Relaxed surfaces of FeMo (R-3m)

Miller indices refer to the conventional cell with roughly a = 4.8 Å, c = 51.9 Å. A slab's termination, or an adsorbate's site, needn't be the most stable one. Unless it was free, the lattice is the bulk crystal's, which may come from another functional.

A (0001) slab (26 Fe and 26 Mo atoms, net moment 1.1 μB), relaxed in r2SCAN with the first 38 atoms held:
52
Lattice="4.808 0 0 -2.404 4.1638 0 0 0 47.8918" pbc="T T F"
Mo 2.404 1.388 12.12
Mo 0 2.776 12.097
Mo 0 0 13.288
Fe 2.404 0.012 14.448
Fe 1.212 2.076 14.448
Fe 3.596 2.076 14.448
Mo 0 0 15.991
Fe 0 2.776 16.426
Mo 2.404 1.388 16.861
Fe 0 1.376 18.404
Fe -1.212 3.476 18.404
Fe 1.212 3.476 18.404
Mo 2.404 1.388 19.564
Mo 0 0 20.732
Mo 0 2.776 20.755
Mo 2.404 1.388 21.989
Fe 0 1.406 23.096
Fe -1.187 3.461 23.096
Fe 1.187 3.461 23.096
Mo 2.404 1.388 24.796
Mo 0 0 25.179
Mo 0 2.776 25.562
Fe 1.217 0.703 27.263
Fe 3.591 0.703 27.263
Fe 2.404 2.758 27.263
Mo 0 2.776 28.369
Mo 0 0 29.626
Mo 2.404 1.388 29.603
Mo 0 2.776 30.795
Fe 1.192 0.688 31.954
Fe 3.616 0.688 31.954
Fe 2.404 2.788 31.954
Mo 0 2.776 33.497
Fe 2.404 1.388 33.932
Mo 0 0 34.367
Fe -1.192 2.088 35.91
Fe 1.192 2.088 35.91
Fe 0 4.152 35.91
Mo 2.404 1.388 7.501
Mo 0 2.776 7.499
Mo 0 0 8.153
Fe 2.404 0 9.714
Fe -1.202 2.082 9.714
Fe 1.202 2.082 9.714
Mo 0 0 10.907
Mo 0 0 37.081
Mo 0 2.776 38.219
Mo 2.404 1.388 38.275
Mo 0 0 39.474
Fe -1.197 2.085 40.586
Fe 1.197 2.085 40.586
Fe 0 4.158 40.586
